NaHfZrN3 (C2/m)

NaHfZrN3 was built from NaHf2N3 (P-3m1; itself a constructed crystal) by replacing 50% of the Hf by Zr in an ordered pattern.

The DFT code relaxed the cell in r2SCAN, with the DFT code's soft PAW datasets, plane waves to 500 eV, Gaussian smearing of 0.02 eV. That geometry also served for the hybrid HSE06. A copy was also relaxed with PBEsol.

Computing times, on virtual CPUs of a shared AMD EPYC server
Method | k-points | One run
r2SCAN | 8×8×8 | 2.4 min on 1 CPU
PBEsol | 8×8×8 | 1.7 min on 1 CPU
r2SCAN+D3(BJ)-ATM | 8×8×8 | 89 s on 1 CPU
HSE06 | 5×5×5 | 46 s on 4 CPUs
DD-r2SCANH | 5×5×5 | 82 s on 4 CPUs
One run is the wall time to compute the 12-atom cell from scratch, at fixed geometry with those k-points, plus any analysis of its bands, orbitals and charges, which differs between methods. One run of DD-r2SCANH leaves out the run for its permittivity.

A static permittivity above about 25 can be sensitive to the pseudopotential for Hf. Programs then differ by 10 to 40%, and two that agree can share an error.

The crystal is monoclinic (C2/m). Its primitive cell in extended XYZ format, in Å:
12
Lattice="-1.6289 2.8213 0 4.8876 2.8219 -0.0005 -1.6287 -2.8212 -8.327" pbc="T T T"
N 1.63 2.822 -4.164
N 0 0 -4.164
N 3.245 3.754 -1.77
N 1.645 0.95 -1.757
N -1.644 -0.949 -6.57
N 0.015 1.889 -6.558
Na 1.618 2.815 -8.321
Na 1.641 2.828 -0.007
Zr -1.628 0.941 -5.603
Zr 0 1.881 -2.724
Hf 1.629 0.941 -5.579
Hf 3.259 1.882 -2.749

Property | Method and value
Band gap (eV) | r2SCAN gives 2.25, HSE06 gives 2.87, PBEsol gives 1.80
Formation energy (eV/atom) | r2SCAN gives −1.632, PBEsol gives −1.502
Volume per atom (Å³) | r2SCAN gives 12.76, PBEsol gives 12.58
Mean static permittivity | r2SCAN gives 34.7, PBEsol gives 34.0
Bulk modulus (GPa) | PBEsol gives 141

In r2SCAN the gap is nearly direct in this ordered cell; the valence edge is mainly N p; the conduction edge is mainly Zr d, N p and Hf d.

At 0 K, r2SCAN finds no imaginary vibration at the zone centre.